Relaxed surfaces of CuNiO3 (R3c)

Miller indices refer to the conventional cell with roughly a = 4.9 Å, c = 13.2 Å. A slab's termination, or an adsorbate's site, needn't be the most stable one. Unless it was free, the lattice is the bulk crystal's, which may come from another functional.

A (01-12) slab (6 Cu, 6 Ni and 18 O atoms, net moment 4.1 μB), relaxed in r2SCAN with the first 10 atoms held:
30
Lattice="4.8867 0 0 0 5.2476 0 0 0 23.5102" pbc="T T F"
O 0.701 2.207 10.638
O 1.711 4.826 10.747
Cu 0 0.423 11.104
Cu 2.443 2.989 11.067
O 3.366 1.444 11.836
O 3.899 4.153 11.802
Ni 0 2.645 12.52
Ni 2.443 5.179 12.463
O 0.82 0.791 12.86
O 1.721 3.471 12.872
O 4.03 1.774 7.22
O 3.077 4.361 7.216
Cu 2.383 2.605 7.487
Cu 4.77 5.18 7.455
O 1.397 1.08 8.105
O 0.894 3.637 8.124
Ni 4.811 2.161 8.871
Ni 2.443 4.819 8.919
O 4.073 0.515 9.399
O 3.264 3.104 9.393
O 4.161 2.549 14.225
O 3.185 5.169 14.173
Cu 0.027 0.767 14.676
Cu 2.46 3.397 14.706
O 1.49 1.881 15.491
O 0.98 4.496 15.501
Ni 2.529 0.37 16.011
Ni 4.828 2.982 16.017
O 4.091 1.281 16.408
O 3.275 3.91 16.423

A (0001) slab (6 Cu, 6 Ni and 18 O atoms, net moment 5.9 μB), relaxed in r2SCAN with the first 10 atoms held:
30
Lattice="4.8867 0 0 -2.4433 4.232 0 0 0 26.9231" pbc="T T F"
Ni 0 2.821 11.495
O 1.455 0.006 12.38
O 4.154 1.257 12.38
O 1.721 2.969 12.38
Cu 2.443 1.411 13.285
Ni 0 0 13.6
O 3.263 0.128 14.539
O 0.922 1.342 14.539
O 3.144 2.762 14.539
Cu 0 2.821 15.429
Ni 0 0 7.606
O 1.752 0.096 7.953
O 3.928 1.47 7.953
O 1.65 2.667 7.953
Cu 0 2.821 8.897
Ni 2.443 1.411 9.095
O 0.832 1.523 10.098
O -1.541 2.75 10.098
O 0.708 4.191 10.098
Cu 0 0 11.002
Ni 2.443 1.411 15.914
O -0.723 1.527 16.821
O 1.482 2.842 16.821
O -0.759 4.095 16.821
Cu 0 0 17.853
Ni 0 2.821 17.978
O 0.644 1.436 18.994
O -1.522 2.957 18.994
O 0.878 4.071 18.994
Cu 2.443 1.411 19.218

A (01-15) slab (10 Cu, 10 Ni and 30 O atoms, net moment 8.7 μB), relaxed in r2SCAN with the first 20 atoms held:
50
Lattice="4.8867 0 0 2.4433 8.3263 0 0 0 25.5643" pbc="T T F"
O 4.164 1.984 10.658
Ni 4.887 3.703 11.021
O 5.809 5.338 11.102
Cu 4.887 7.064 11.07
O 1.711 0.535 11.568
O 3.263 4.31 11.748
Ni 2.443 6.13 12.235
O 6.342 7.801 12.233
Cu 4.887 1.145 12.252
O 5.588 2.957 12.597
O 4.164 6.726 12.907
Ni 2.443 0.118 13.27
Cu 2.443 3.479 13.319
O 3.366 1.753 13.351
O 1.711 5.276 13.817
O 0.82 0.725 13.997
Ni 4.887 2.545 14.484
O 3.899 4.216 14.482
Cu 4.887 5.886 14.501
O 5.588 7.698 14.846
O 6.106 7.379 7.173
O 3.756 6.92 7.491
Cu 2.276 0.178 7.663
O 3.085 1.763 8.149
Ni 5.139 6.003 8.18
O 1.913 5.438 8.402
Ni 2.396 7.233 8.648
O 0.79 0.69 8.671
Cu 4.803 2.378 8.744
O 4.263 4.274 9.206
O 5.664 7.585 9.492
O 1.433 3.074 9.925
Ni 2.429 1.413 9.963
Cu 2.496 4.718 10.007
O 3.19 6.568 10.271
O 1.674 3.159 15.253
Ni 2.468 4.864 15.54
Cu 2.43 8.227 15.578
O 3.403 6.525 15.651
O 4.102 1.689 15.989
O 5.676 5.561 16.32
Ni 4.903 7.285 16.663
O 1.464 0.537 16.825
Cu 2.408 2.297 16.96
O 3.132 4.134 17.101
Cu 4.998 4.133 17.266
O 6.517 7.811 17.359
Ni 4.77 1.131 17.767
O 0.791 2.67 18.085
O 3.315 1.732 18.518

A (11-20) slab (10 Cu, 10 Ni and 30 O atoms, net moment 11.7 μB), relaxed in r2SCAN with the first 16 atoms held:
50
Lattice="5.2476 0 0 0.6969 7.1366 0 0 0 25.8239" pbc="T T F"
O 2.207 3.151 11.202
O 0.791 5.372 11.321
O 3.719 0.78 11.424
O 1.181 0.746 11.957
O 4.826 3.259 12.212
O 3.471 5.384 12.222
Cu 2.699 0.048 12.945
Ni 4.92 1.464 12.945
Cu 2.989 3.579 12.945
Ni 5.179 4.975 12.945
O 5.18 6.719 13.646
O 3.066 1.804 13.765
O 1.444 4.348 13.867
O 4.153 4.314 14.4
O 0.498 1.816 14.666
O 2.55 6.827 14.655
O 1.187 0.709 7.143
O 3.472 5.383 7.341
O 4.695 3.246 7.408
Cu 2.677 0.047 7.99
Ni 5.093 1.471 8.008
Cu 2.927 3.599 8.021
Ni 5.071 4.927 8.114
O 5.137 6.759 8.613
O 3.019 1.767 8.75
O 1.422 4.322 8.929
O 4.13 4.398 9.692
O 0.475 1.801 9.792
O 2.486 6.78 9.842
Cu 5.227 0.009 10.486
Ni 2.197 1.378 10.477
Cu 0.412 3.612 10.514
Ni 2.605 5.006 10.54
Cu 0.037 0.006 15.351
Ni 2.215 1.419 15.375
Cu 0.406 3.606 15.411
Ni 2.647 5.044 15.415
O 2.204 3.158 16.035
O 0.798 5.371 16.147
O 3.747 0.768 16.17
O 1.162 0.758 16.949
O 4.763 3.221 17.2
O 3.437 5.399 17.272
Ni 4.778 1.382 17.741
Cu 2.84 3.587 17.849
Ni 5.235 4.997 17.841
Cu 2.652 0.052 17.92
O 3.172 1.752 18.547
O 5.084 6.794 18.51
O 1.369 4.282 18.707
